Relaxed point defects in Cu3Hg2Ga3Te8 (P-4)

Each is one defect in a periodic cell, named by the atoms that it adds and removes. Nearby atoms may have rearranged, and its site needn't be the most stable one. Unless it was free, the lattice is the bulk crystal's, which may come from another functional.

One Te vacancy (Cu12Ga12Hg8Te31, charge +2), relaxed in r2SCAN+rVV10:
63
Lattice="12.1884 0 0 0 12.1884 0 0 0 12.37" pbc="T T T"
Cu 12.165 0.039 0.039
Cu 6.071 6.149 0.027
Te 4.654 4.53 1.44
Te 10.725 4.607 1.429
Te 1.465 7.658 1.411
Te 4.648 10.684 1.449
Te 1.494 1.546 1.474
Te 7.56 1.508 1.467
Te 7.564 7.637 1.489
Te 10.714 10.672 1.466
Cu 11.81 2.716 2.616
Ga 3.398 6.433 2.613
Cu 6.146 3.051 2.898
Ga 9.133 6.07 2.938
Cu 6.075 9.142 2.915
Cu 0.046 9.18 2.875
Ga 3.068 12.187 2.935
Ga 9.12 12.154 2.965
Te 10.851 7.549 4.308
Te 10.743 1.421 4.436
Te 4.657 1.555 4.35
Te 7.622 4.495 4.373
Te 1.538 10.606 4.356
Te 7.598 10.563 4.397
Te 4.726 7.598 4.46
Hg 9.15 2.897 6.127
Hg 9.27 9.035 6.113
Hg 3.135 9.145 6.15
Hg 0.056 11.967 6.221
Hg 6.168 12.1 6.197
Hg 6.277 5.941 6.27
Hg 3.363 2.672 6.458
Hg 11.844 6.314 6.546
Te 1.437 1.477 7.993
Te 7.587 1.525 7.998
Te 4.482 4.685 8.007
Te 7.654 7.638 7.982
Te 1.565 7.672 7.996
Te 10.528 10.722 8.007
Te 4.47 10.77 8.001
Te 10.452 4.535 8.058
Ga 6.067 3.113 9.433
Ga 6.073 9.197 9.384
Ga 12.149 9.211 9.432
Cu 2.996 0.072 9.454
Cu 9.09 0.058 9.461
Ga 12.155 3.085 9.452
Cu 3.009 6.157 9.467
Cu 9.086 6.153 9.498
Te 4.58 1.48 10.892
Te 10.657 1.469 10.909
Te 1.49 4.679 10.895
Te 7.564 4.683 10.943
Te 4.582 7.593 10.884
Te 10.674 7.581 10.906
Te 1.47 10.805 10.909
Te 7.585 10.757 10.902
Ga 3.017 3.06 12.303
Ga 9.115 3.057 12.346
Cu 0.003 6.119 12.346
Ga 3.055 9.221 12.292
Ga 9.125 9.163 12.349
Cu 6.092 0.017 12.355

One Te vacancy (Cu12Ga12Hg8Te31, charge -2), relaxed in r2SCAN+rVV10:
63
Lattice="12.1884 0 0 0 12.1884 0 0 0 12.37" pbc="T T T"
Cu 12.185 0.026 0.043
Cu 6.091 0.055 0.023
Ga 9.107 3.067 0.001
Ga 3.018 9.183 0.042
Ga 9.159 9.17 0.02
Te 10.737 4.642 1.423
Te 4.689 4.661 1.423
Te 1.515 1.58 1.477
Te 7.538 1.552 1.533
Te 1.536 7.603 1.5
Te 7.57 7.656 1.525
Te 4.634 10.737 1.51
Te 10.745 10.674 1.528
Cu 11.867 2.796 2.685
Cu 6.027 3.082 2.936
Cu 0.014 9.077 2.92
Ga 3.051 0.06 3.029
Ga 9.17 6.1 3.004
Cu 6.038 9.132 2.983
Ga 9.124 12.183 2.997
Ga 2.655 5.492 3.201
Te 4.541 7.479 4.282
Te 7.615 4.514 4.419
Te 10.97 7.387 4.446
Te 1.564 10.56 4.392
Te 7.614 10.568 4.448
Te 10.737 1.485 4.488
Te 4.463 1.737 4.511
Hg 0.603 5.265 5.662
Hg 2.64 3.454 5.978
Hg 9.397 8.96 6.139
Hg 6.094 0 6.162
Hg 6.103 6.14 6.155
Hg 3.171 8.866 6.226
Hg 9.299 3.136 6.272
Hg 0.199 12.053 6.258
Te 1.368 7.523 7.881
Te 1.536 1.6 7.99
Te 7.62 1.56 7.962
Te 4.45 4.696 7.959
Te 10.706 4.787 7.989
Te 7.643 7.638 7.973
Te 4.458 10.74 7.961
Te 10.59 10.756 7.996
Cu 3.017 0.073 9.43
Cu 9.089 0.057 9.446
Ga 6.038 3.126 9.363
Ga 12.115 3.113 9.421
Cu 2.976 6.22 9.414
Ga 0.04 9.182 9.379
Ga 6.068 9.206 9.385
Cu 9.126 6.141 9.453
Te 4.585 1.498 10.878
Te 10.649 1.471 10.929
Te 1.503 4.671 10.916
Te 7.593 4.676 10.893
Te 4.564 7.628 10.898
Te 10.674 7.617 10.892
Te 1.504 10.795 10.916
Te 7.584 10.764 10.934
Cu 6.138 6.185 12.336
Ga 3.132 3.139 12.366
Cu 0.042 6.201 12.357

One Te vacancy (Cu12Ga12Hg8Te31, charge -1, atomic moments summing to 0.6 μB), loosely relaxed in r2SCAN+rVV10:
63
Lattice="12.1884 0 0 0 12.1884 0 0 0 12.37" pbc="T T T"
Cu 6.089 0.063 0.026
Ga 3.02 3.145 0.042
Ga 9.091 3.055 0.026
Cu 6.101 6.168 0.012
Ga 9.153 9.181 0.032
Cu 12.167 0.06 0.08
Te 1.421 7.768 1.379
Te 10.717 4.641 1.473
Te 4.594 4.68 1.518
Te 7.566 7.656 1.536
Te 4.637 10.738 1.503
Te 10.717 10.706 1.549
Te 1.475 1.581 1.553
Te 7.511 1.556 1.554
Cu 11.887 2.859 2.829
Ga 2.936 6.248 2.92
Ga 3.06 0.031 3.05
Cu 6.027 3.109 2.972
Cu 12.152 9.132 2.997
Cu 6.107 9.205 2.973
Ga 9.096 12.185 3.039
Ga 9.176 6.157 3.054
Hg 1.173 4.778 4.255
Te 7.62 4.528 4.433
Te 11.05 7.315 4.449
Te 4.605 7.682 4.418
Te 1.56 10.567 4.438
Te 10.65 1.519 4.548
Te 4.54 1.649 4.501
Te 7.682 10.519 4.505
Hg 2.559 3.11 6.059
Hg 6.035 5.981 6.202
Hg 9.479 8.78 6.205
Hg 0.082 12.034 6.245
Hg 6.161 12.164 6.166
Hg 9.261 3.211 6.383
Hg 3.077 8.962 6.406
Te 4.327 4.625 7.946
Te 10.863 4.839 7.9
Te 1.295 7.475 7.882
Te 7.593 1.58 8.007
Te 7.617 7.542 7.976
Te 10.54 10.708 8.018
Te 4.512 10.781 8.018
Te 1.446 1.492 8.088
Ga 5.994 3.146 9.387
Ga 12.075 3.141 9.445
Cu 9.178 6.029 9.404
Cu 2.958 6.231 9.396
Ga 0.033 9.169 9.388
Ga 6.116 9.181 9.385
Cu 3.041 0.065 9.497
Cu 9.08 0.06 9.46
Te 4.555 1.547 10.948
Te 10.632 1.481 10.945
Te 1.488 4.693 10.925
Te 7.574 4.677 10.921
Te 4.57 7.607 10.877
Te 10.633 7.609 10.887
Te 1.471 10.813 10.931
Te 7.58 10.765 10.948
Cu 12.171 6.169 12.347
Ga 3.084 9.239 12.332

One Hg vacancy (Cu12Ga12Hg7Te32, charge -2), relaxed in r2SCAN+rVV10:
63
Lattice="12.1884 0 0 0 12.1884 0 0 0 12.37" pbc="T T T"
Cu 6.09 6.107 0.005
Cu 12.182 6.116 0.04
Ga 3.023 9.16 0.002
Te 1.463 1.529 1.477
Te 7.538 1.529 1.457
Te 4.619 4.596 1.476
Te 10.72 4.564 1.489
Te 7.553 7.621 1.486
Te 1.435 7.667 1.531
Te 4.601 10.693 1.483
Te 10.715 10.674 1.466
Cu 6.094 3.052 2.925
Cu 6.066 9.141 2.928
Ga 9.169 0.052 2.975
Cu 12.112 2.971 2.968
Ga 3.022 6.094 2.985
Ga 9.163 6.109 2.984
Cu 0.065 9.265 3.025
Ga 2.97 12.13 3.035
Te 4.652 1.502 4.388
Te 1.523 4.453 4.392
Te 7.639 4.489 4.408
Te 4.632 7.608 4.43
Te 10.771 7.624 4.409
Te 7.631 10.589 4.375
Te 10.906 1.279 4.469
Te 1.267 10.921 4.601
Hg 2.944 9.222 5.99
Hg 9.38 2.89 6.073
Hg 0.105 5.99 6.221
Hg 6.167 5.989 6.222
Hg 6.175 12.08 6.214
Hg 3.038 2.798 6.276
Hg 9.351 9.21 6.25
Te 1.282 1.347 7.817
Te 7.641 7.65 7.95
Te 10.821 10.887 7.855
Te 7.674 1.515 7.961
Te 4.46 4.617 7.98
Te 10.586 4.624 7.993
Te 1.549 7.65 7.968
Te 4.442 10.736 7.976
Cu 2.912 0.108 9.364
Ga 0.052 3.033 9.357
Ga 6.072 3.051 9.369
Cu 3.014 6.143 9.446
Cu 9.105 6.141 9.433
Ga 6.055 9.187 9.376
Ga 12.101 9.2 9.359
Cu 9.188 12.129 9.378
Te 4.534 1.467 10.856
Te 10.665 1.474 10.878
Te 7.576 4.649 10.891
Te 1.489 4.663 10.915
Te 4.576 7.582 10.904
Te 10.663 7.564 10.902
Te 1.485 10.738 10.896
Te 7.593 10.756 10.883
Cu 6.06 0.014 12.343
Ga 9.136 3.054 12.345
Cu 12.177 0.014 12.369
Ga 3.036 3.058 12.358
Ga 9.127 9.158 12.354

One Ga vacancy (Cu12Ga11Hg8Te32, charge -3), loosely relaxed in r2SCAN+rVV10:
63
Lattice="12.1884 0 0 0 12.1884 0 0 0 12.37" pbc="T T T"
Te 1.458 1.551 1.44
Te 10.729 4.548 1.406
Te 7.53 1.517 1.484
Te 4.65 4.605 1.477
Te 1.453 7.609 1.46
Te 7.563 7.622 1.451
Te 4.608 10.682 1.46
Te 10.707 10.69 1.459
Ga 3.02 0.028 2.939
Cu 12.171 3.046 2.928
Cu 6.09 3.055 2.923
Ga 9.172 6.06 2.907
Cu 6.084 9.137 2.906
Cu 12.171 9.139 2.887
Ga 9.139 0.023 2.974
Ga 3.032 6.075 2.971
Te 4.635 1.53 4.397
Te 10.778 1.462 4.424
Te 1.548 4.472 4.416
Te 7.653 4.483 4.372
Te 4.67 7.586 4.399
Te 10.777 7.564 4.359
Te 1.48 10.618 4.379
Te 7.606 10.588 4.397
Hg 9.383 3.104 6.233
Hg 6.18 5.921 6.226
Hg 3.106 9.075 6.168
Hg 9.287 9.056 6.174
Hg 6.169 12.118 6.224
Hg 3.002 2.698 6.335
Hg 12.128 5.854 6.251
Hg 0.375 0.028 6.365
Te 7.643 1.539 7.966
Te 4.456 4.632 7.988
Te 1.517 7.59 7.956
Te 7.598 7.636 7.968
Te 4.406 10.815 8.001
Te 10.601 10.766 7.969
Te 10.67 4.562 8.138
Te 1.275 1.777 8.222
Cu 2.895 0.18 9.396
Ga 6.061 3.08 9.392
Cu 9.117 6.107 9.373
Ga 6.029 9.218 9.366
Ga 12.16 9.174 9.376
Cu 9.138 0.059 9.5
Cu 2.985 6.116 9.514
Te 10.742 1.548 10.782
Te 1.456 4.542 10.8
Te 4.551 1.503 10.91
Te 7.606 4.629 10.9
Te 10.679 7.543 10.875
Te 4.575 7.589 10.883
Te 1.468 10.774 10.906
Te 7.577 10.75 10.894
Cu 12.103 0.061 12.334
Ga 9.182 2.923 12.278
Ga 3.004 3.175 12.317
Cu 0.069 6.045 12.307
Cu 6.097 6.103 12.34
Ga 9.152 9.15 12.323
Ga 3.016 9.159 12.338
Cu 6.072 0.017 12.357

One Ga vacancy (Cu12Ga11Hg8Te32, charge -2, atomic moments summing to 0.8 μB), loosely relaxed in r2SCAN+rVV10:
63
Lattice="12.1884 0 0 0 12.1884 0 0 0 12.37" pbc="T T T"
Te 10.735 4.55 1.417
Te 7.56 7.627 1.45
Te 1.455 1.546 1.456
Te 7.539 1.524 1.478
Te 4.642 4.602 1.474
Te 1.453 7.612 1.462
Te 4.615 10.679 1.459
Te 10.707 10.689 1.456
Ga 3.028 0.024 2.947
Cu 12.17 3.046 2.937
Cu 6.088 3.056 2.918
Ga 9.168 6.068 2.908
Cu 6.084 9.138 2.908
Cu 12.169 9.143 2.888
Ga 9.145 0.029 2.976
Ga 3.029 6.075 2.973
Te 4.637 1.534 4.4
Te 10.781 1.465 4.431
Te 1.548 4.468 4.421
Te 7.652 4.482 4.366
Te 4.669 7.589 4.397
Te 10.779 7.566 4.363
Te 1.48 10.617 4.382
Te 7.607 10.59 4.391
Hg 9.388 3.116 6.226
Hg 12.128 5.848 6.248
Hg 6.182 5.933 6.209
Hg 3.11 9.077 6.163
Hg 9.275 9.058 6.162
Hg 6.161 12.109 6.215
Hg 2.995 2.695 6.337
Hg 0.382 0.036 6.366
Te 7.642 1.539 7.953
Te 4.463 4.629 7.981
Te 1.516 7.582 7.954
Te 7.604 7.629 7.962
Te 4.396 10.82 7.998
Te 10.606 10.763 7.962
Te 1.271 1.778 8.241
Te 10.665 4.563 8.15
Ga 6.025 9.218 9.34
Cu 2.894 0.183 9.404
Ga 6.064 3.077 9.391
Cu 9.111 6.109 9.378
Ga 12.159 9.17 9.377
Cu 9.13 0.056 9.471
Cu 2.99 6.114 9.493
Te 10.732 1.519 10.8
Te 1.459 4.557 10.821
Te 4.557 1.494 10.91
Te 7.6 4.636 10.901
Te 10.677 7.54 10.875
Te 4.575 7.578 10.88
Te 1.47 10.77 10.903
Te 7.578 10.758 10.887
Cu 12.116 0.058 12.344
Ga 9.181 2.952 12.284
Ga 3.007 3.151 12.323
Cu 0.063 6.049 12.321
Cu 6.091 6.105 12.349
Ga 9.152 9.148 12.317
Ga 3.018 9.159 12.336
Cu 6.079 0.015 12.364

One interstitial Te atom (Cu12Ga12Hg8Te33, charge -2), loosely relaxed in r2SCAN+rVV10:
65
Lattice="12.1884 0 0 0 12.1884 0 0 0 12.37" pbc="T T T"
Cu 6.029 0.055 0.036
Ga 9.146 3.098 0.028
Te 1.219 1.583 1.237
Te 4.619 4.753 1.299
Te 7.606 7.614 1.405
Te 4.663 10.542 1.407
Te 10.694 10.749 1.379
Te 7.527 1.582 1.488
Te 10.729 4.668 1.452
Te 1.433 7.602 1.456
Cu 12.15 3.095 2.847
Cu 6.095 3.28 2.824
Cu 12.063 9.134 2.759
Te 3.705 1.789 2.928
Cu 6.173 9.073 2.878
Ga 9.133 0.035 2.95
Ga 3.075 6.105 2.958
Ga 9.216 6.229 2.951
Ga 3.556 11.513 3.624
Te 7.755 4.616 4.319
Te 10.735 1.582 4.369
Te 1.669 4.338 4.365
Te 4.659 7.624 4.404
Te 10.833 7.647 4.392
Te 1.338 10.384 4.399
Te 7.772 10.512 4.357
Te 5.601 2.107 5.137
Hg 5.299 11.402 5.393
Hg 0.087 5.795 6.032
Hg 0.115 12.15 6.112
Hg 6.216 5.988 6.162
Hg 9.076 2.774 6.297
Hg 2.995 8.948 6.264
Hg 9.359 9.106 6.263
Hg 3.316 3.02 6.398
Te 10.512 4.646 7.902
Te 7.4 1.329 7.953
Te 1.538 1.537 7.961
Te 1.369 7.513 7.972
Te 7.628 7.679 7.965
Te 4.476 10.721 7.997
Te 10.611 10.868 8.025
Te 4.597 4.817 8.148
Ga 12.141 3.151 9.325
Ga 6.141 3.082 9.413
Cu 9.128 6.178 9.409
Ga 6.064 9.235 9.408
Ga 12.161 9.224 9.375
Cu 3.035 0.067 9.455
Cu 9.021 0.111 9.454
Cu 2.974 6.252 9.46
Te 10.602 1.559 10.804
Te 1.46 4.733 10.819
Te 4.549 1.547 10.915
Te 7.653 4.67 10.89
Te 4.58 7.62 10.865
Te 10.656 7.641 10.868
Te 1.514 10.74 10.884
Te 7.555 10.804 10.934
Cu 6.152 6.195 12.25
Cu 12.055 12.184 12.159
Ga 2.91 3.095 12.319
Cu 12.157 6.144 12.31
Ga 9.107 9.202 12.332
Ga 3.036 9.124 12.361

One interstitial Te atom (Cu12Ga12Hg8Te33, charge -1, atomic moments summing to 0.7 μB), loosely relaxed in r2SCAN+rVV10:
65
Lattice="12.1884 0 0 0 12.1884 0 0 0 12.37" pbc="T T T"
Cu 6.04 0.037 0.026
Ga 9.133 3.102 0.018
Ga 3.039 9.119 0.005
Te 1.219 1.59 1.225
Te 4.618 4.735 1.31
Te 10.723 4.668 1.437
Te 1.441 7.593 1.448
Te 7.597 7.616 1.404
Te 4.689 10.537 1.423
Te 10.715 10.73 1.38
Te 7.53 1.564 1.475
Cu 12.127 3.088 2.833
Cu 6.091 3.205 2.827
Cu 12.134 9.151 2.777
Ga 9.151 0.034 2.924
Te 3.639 1.804 2.929
Ga 9.231 6.243 2.932
Cu 6.168 9.066 2.912
Ga 3.076 6.106 2.953
Ga 3.625 11.541 3.622
Te 1.606 4.383 4.347
Te 7.763 4.615 4.294
Te 7.779 10.502 4.345
Te 10.732 1.573 4.362
Te 4.672 7.595 4.414
Te 10.845 7.673 4.385
Te 1.424 10.421 4.415
Te 5.51 2.189 5.193
Hg 5.496 11.58 5.498
Hg 0.044 5.823 6.062
Hg 0.102 12.153 6.107
Hg 6.219 5.937 6.169
Hg 9.054 2.784 6.265
Hg 2.996 8.892 6.255
Hg 9.355 9.07 6.285
Hg 3.17 3.109 6.405
Te 10.488 4.632 7.904
Te 7.428 1.309 7.958
Te 1.51 1.532 7.972
Te 1.375 7.501 7.981
Te 7.616 7.655 7.957
Te 4.431 10.713 7.951
Te 10.618 10.856 8.018
Te 4.587 4.804 8.157
Ga 12.125 3.154 9.333
Cu 3.037 0.071 9.443
Ga 6.132 3.053 9.405
Cu 9.117 6.168 9.413
Ga 6.07 9.242 9.374
Ga 12.162 9.214 9.378
Cu 9.051 0.096 9.46
Cu 2.984 6.253 9.476
Te 10.609 1.557 10.82
Te 1.456 4.739 10.817
Te 4.548 1.526 10.917
Te 7.631 4.661 10.881
Te 4.586 7.642 10.859
Te 10.649 7.631 10.86
Te 1.533 10.728 10.877
Te 7.562 10.8 10.919
Cu 12.073 12.163 12.154
Ga 2.913 3.103 12.294
Cu 12.151 6.149 12.308
Cu 6.141 6.192 12.252
Ga 9.109 9.19 12.326

One interstitial Hg atom (Cu12Ga12Hg9Te32, charge +2), loosely relaxed in r2SCAN+rVV10:
65
Lattice="12.1884 0 0 0 12.1884 0 0 0 12.37" pbc="T T T"
Cu 0.006 0.027 0.051
Te 1.356 7.738 1.305
Te 7.496 1.539 1.42
Te 10.672 4.591 1.379
Te 4.589 4.681 1.35
Te 4.623 10.645 1.375
Te 1.487 1.565 1.495
Te 7.581 7.684 1.488
Te 10.686 10.704 1.461
Cu 12.125 3.099 2.848
Ga 2.948 6.33 2.784
Ga 9.11 0.047 2.926
Cu 5.958 3.012 2.87
Ga 9.128 6.079 2.911
Cu 6.031 9.144 2.889
Cu 12.112 9.13 2.886
Ga 3.034 12.084 2.895
Hg 3.507 3.402 3.916
Te 10.777 1.511 4.336
Te 7.542 4.49 4.304
Te 1.264 4.838 4.263
Te 4.663 7.557 4.34
Te 1.487 10.55 4.341
Te 7.604 10.577 4.35
Te 4.92 1.098 4.438
Te 10.829 7.481 4.363
Hg 9.215 3.017 6.028
Hg 9.253 8.972 6.058
Hg 3.214 9.139 6.069
Hg 12.128 11.96 6.122
Hg 6.166 5.932 6.203
Hg 0.074 6.095 6.537
Hg 6.646 11.779 6.626
Hg 3.536 2.317 6.662
Te 7.577 7.62 7.906
Te 1.345 1.413 7.968
Te 7.727 1.655 8.041
Te 4.44 4.609 7.969
Te 10.492 4.619 7.997
Te 1.625 7.767 8.012
Te 4.479 10.744 8.012
Te 10.475 10.705 7.955
Cu 2.978 0.072 9.42
Ga 6.043 3.116 9.437
Ga 12.11 3.095 9.415
Cu 2.995 6.136 9.437
Cu 9.053 6.18 9.406
Ga 6.057 9.144 9.4
Ga 12.113 9.226 9.387
Cu 9.134 0.058 9.482
Te 10.626 7.593 10.839
Te 4.554 1.472 10.864
Te 10.68 1.467 10.939
Te 1.452 4.677 10.864
Te 7.576 4.693 10.887
Te 4.575 7.54 10.882
Te 1.459 10.802 10.878
Te 7.575 10.753 10.871
Ga 3.016 9.184 12.246
Cu 6.072 0.004 12.32
Ga 3.006 3.067 12.275
Ga 9.09 3.065 12.314
Cu 12.119 6.122 12.297
Cu 6.18 6.208 12.346
Ga 9.135 9.183 12.324

One interstitial Ga atom (Cu12Ga13Hg8Te32, charge +3), relaxed in r2SCAN+rVV10:
65
Lattice="12.1884 0 0 0 12.1884 0 0 0 12.37" pbc="T T T"
Ga 9.104 3.074 0.006
Te 4.55 4.68 1.334
Te 10.716 4.587 1.434
Te 1.385 7.696 1.406
Te 4.679 10.633 1.371
Te 1.561 1.559 1.472
Te 7.486 1.566 1.471
Te 7.602 7.66 1.5
Te 10.689 10.694 1.5
Ga 9.125 0.08 2.944
Cu 5.787 2.99 2.881
Cu 0.013 3.115 2.906
Ga 9.096 6.009 2.934
Ga 3.009 6.322 2.909
Cu 12.11 9.12 2.923
Cu 6.083 9.157 2.894
Ga 3.046 11.933 2.928
Ga 3.197 3.021 3.116
Te 7.46 4.443 4.306
Te 10.828 1.503 4.353
Te 1.547 4.641 4.407
Te 10.774 7.478 4.362
Te 4.734 7.602 4.379
Te 1.449 10.519 4.408
Te 7.62 10.615 4.354
Te 4.677 1.248 4.485
Hg 9.169 2.955 5.993
Hg 3.2 9.081 6.116
Hg 9.278 9.056 6.09
Hg 6.289 6.017 6.232
Hg 0.021 12.046 6.215
Hg 3.242 2.834 6.403
Hg 12.076 6.171 6.477
Hg 6.55 11.811 6.558
Te 1.441 1.49 7.991
Te 7.733 1.599 8.029
Te 10.439 4.583 7.983
Te 4.515 4.704 7.977
Te 1.596 7.7 7.996
Te 7.644 7.669 7.966
Te 4.468 10.732 8.017
Te 10.531 10.741 7.992
Cu 3.009 0.077 9.431
Ga 6.07 3.107 9.382
Ga 12.088 3.09 9.387
Cu 3.003 6.128 9.438
Ga 6.053 9.159 9.429
Ga 12.137 9.206 9.397
Cu 9.15 0.056 9.516
Cu 9.08 6.166 9.451
Te 4.617 1.458 10.843
Te 1.415 4.701 10.839
Te 7.586 4.664 10.901
Te 4.557 7.536 10.906
Te 10.663 7.583 10.873
Te 7.595 10.744 10.899
Te 1.502 10.785 10.887
Te 10.684 1.493 10.967
Ga 3.018 3.078 12.116
Cu 6.119 0.024 12.34
Cu 6.214 6.228 12.316
Ga 3.02 9.159 12.306
Ga 9.159 9.167 12.34
Cu 12.117 12.119 12.345
Cu 12.145 6.126 12.353

One interstitial Ga atom (Cu12Ga13Hg8Te32, charge +2, atomic moments summing to 0.7 μB), relaxed in r2SCAN+rVV10:
65
Lattice="12.1884 0 0 0 12.1884 0 0 0 12.37" pbc="T T T"
Ga 9.116 3.069 0.008
Te 4.594 4.699 1.329
Te 1.485 1.506 1.436
Te 1.405 7.671 1.421
Te 4.659 10.643 1.393
Te 7.505 1.56 1.481
Te 10.731 4.579 1.453
Te 7.589 7.653 1.493
Te 10.695 10.682 1.478
Ga 9.137 0.054 2.942
Cu 5.847 3.001 2.895
Cu 0.048 3.101 2.922
Ga 9.111 6.031 2.935
Ga 3.018 6.266 2.932
Cu 12.123 9.119 2.909
Cu 6.08 9.154 2.893
Ga 3.033 11.991 2.936
Ga 3.193 3.018 3.081
Te 7.49 4.465 4.319
Te 7.627 10.601 4.348
Te 10.819 1.502 4.356
Te 10.765 7.512 4.362
Te 4.725 7.604 4.385
Te 1.454 10.526 4.4
Te 4.699 1.255 4.51
Te 1.51 4.644 4.468
Hg 9.184 2.97 6.018
Hg 3.183 9.083 6.123
Hg 9.269 9.057 6.113
Hg 6.253 6.009 6.235
Hg 0.043 12.063 6.214
Hg 3.194 2.891 6.317
Hg 12.107 6.147 6.43
Hg 6.484 11.862 6.486
Te 1.47 1.497 7.994
Te 7.715 1.588 8.015
Te 10.462 4.597 7.986
Te 4.505 4.686 7.989
Te 1.584 7.689 7.995
Te 7.641 7.66 7.966
Te 4.469 10.738 8.008
Te 10.542 10.743 7.989
Cu 3.008 0.065 9.444
Ga 6.067 3.099 9.386
Ga 12.1 3.083 9.386
Cu 3.004 6.135 9.443
Ga 6.055 9.172 9.411
Ga 12.138 9.197 9.396
Cu 9.133 0.05 9.5
Cu 9.083 6.163 9.453
Te 1.429 4.69 10.847
Te 4.604 1.463 10.859
Te 10.672 1.485 10.943
Te 7.591 4.656 10.903
Te 4.566 7.557 10.889
Te 10.662 7.579 10.88
Te 1.498 10.766 10.886
Te 7.584 10.751 10.901
Ga 3.012 3.071 12.178
Cu 6.201 6.228 12.304
Ga 3.024 9.152 12.318
Ga 9.142 9.165 12.338
Cu 12.124 12.129 12.341
Cu 6.109 0.029 12.357
Cu 12.151 6.117 12.355

Te in place of one Cu atom (Cu11Ga12Hg8Te33, charge +3), relaxed in r2SCAN+rVV10:
64
Lattice="12.1884 0 0 0 12.1884 0 0 0 12.37" pbc="T T T"
Te 10.539 4.8 1.216
Te 1.534 1.415 1.396
Te 4.648 4.603 1.439
Te 7.506 7.644 1.436
Te 10.688 10.648 1.427
Te 4.604 10.714 1.411
Te 7.511 1.538 1.457
Te 1.454 7.667 1.452
Ga 3.163 6.248 2.849
Ga 9.003 12.068 2.849
Cu 6.073 3.064 2.893
Cu 12.147 9.146 2.88
Cu 6.048 9.169 2.858
Ga 9.056 6.183 3.001
Te 12.1 3.129 3.14
Ga 3.11 12.093 3.083
Te 4.719 1.483 4.379
Te 7.618 4.476 4.361
Te 4.736 7.63 4.397
Te 10.779 7.588 4.368
Te 1.513 10.514 4.387
Te 7.563 10.529 4.383
Te 10.558 1.065 4.617
Te 1.919 4.742 4.619
Hg 9.203 2.99 6.165
Hg 6.233 5.992 6.212
Hg 0.025 6.05 6.25
Hg 3.184 9.036 6.203
Hg 9.234 9.033 6.159
Hg 6.206 12.048 6.244
Hg 3.348 2.801 6.342
Hg 0.3 11.863 6.422
Te 1.536 1.539 8.023
Te 7.595 1.546 7.978
Te 4.48 4.722 7.995
Te 10.545 4.656 7.973
Te 7.618 7.636 7.975
Te 1.508 7.659 7.99
Te 10.512 10.748 8
Te 4.457 10.769 7.999
Ga 6.039 3.129 9.377
Ga 12.131 3.105 9.386
Cu 9.083 6.147 9.434
Cu 2.993 6.186 9.45
Ga 6.048 9.195 9.381
Ga 12.104 9.2 9.394
Cu 3.011 0.053 9.483
Cu 9.066 0.065 9.452
Te 4.581 1.486 10.886
Te 10.662 1.474 10.866
Te 1.478 4.684 10.867
Te 7.565 4.677 10.878
Te 4.569 7.591 10.881
Te 10.646 7.571 10.865
Te 1.47 10.763 10.893
Te 7.568 10.756 10.891
Cu 6.086 0.023 12.343
Ga 9.04 2.99 12.253
Ga 3.082 3.149 12.276
Cu 6.073 6.124 12.335
Cu 0.053 6.193 12.303
Ga 9.104 9.145 12.313
Ga 3.026 9.167 12.318
Cu 12.128 0.002 12.354

Te in place of one Cu atom (Cu11Ga12Hg8Te33, charge +1), loosely relaxed in r2SCAN+rVV10:
64
Lattice="12.1884 0 0 0 12.1884 0 0 0 12.37" pbc="T T T"
Cu 6.14 0.068 0.027
Ga 3.06 3.188 0.006
Te 10.573 4.875 1.175
Te 1.523 1.385 1.369
Te 7.494 7.657 1.446
Te 4.603 10.747 1.417
Te 10.691 10.67 1.447
Te 7.575 1.579 1.504
Te 4.648 4.647 1.493
Te 1.521 7.703 1.522
Te 11.372 2.488 2.719
Cu 5.956 9.131 2.835
Cu 6.043 3.048 2.919
Cu 12.12 9.143 2.909
Ga 9.014 12.064 2.947
Ga 3.121 6.189 3.035
Ga 9.095 6.198 2.965
Ga 3.094 12.154 3.067
Te 1.586 4.519 4.248
Te 7.649 4.483 4.343
Te 7.469 10.47 4.346
Te 4.716 1.472 4.436
Te 10.797 7.558 4.406
Te 1.511 10.546 4.396
Te 4.757 7.61 4.452
Te 10.486 0.857 4.892
Hg 3.244 3.2 6.043
Hg 9.258 9.121 6.097
Hg 9.24 3.033 6.17
Hg 0.206 5.89 6.166
Hg 3.175 9.033 6.212
Hg 6.341 6.014 6.251
Hg 6.255 12.031 6.262
Hg 0.577 11.909 6.575
Te 7.591 1.568 7.992
Te 1.702 1.714 8.021
Te 10.6 4.682 7.971
Te 4.508 4.753 7.977
Te 1.489 7.62 7.957
Te 7.693 7.706 7.996
Te 4.468 10.776 8.02
Te 10.589 10.787 7.97
Cu 9.09 0.068 9.436
Ga 5.988 3.101 9.38
Ga 12.132 3.086 9.399
Cu 9.104 6.142 9.445
Cu 2.997 6.189 9.446
Ga 6.052 9.196 9.403
Ga 12.095 9.169 9.375
Cu 3.042 0.095 9.5
Te 7.528 4.668 10.833
Te 1.487 10.722 10.83
Te 10.662 1.48 10.891
Te 1.487 4.693 10.889
Te 4.57 7.591 10.898
Te 10.658 7.58 10.891
Te 7.576 10.778 10.902
Te 4.567 1.516 10.973
Ga 9.067 3.078 12.264
Cu 6.087 6.115 12.34
Cu 0.142 6.289 12.315
Ga 3.035 9.189 12.329
Ga 9.106 9.162 12.341
Cu 12.155 12.117 12.287
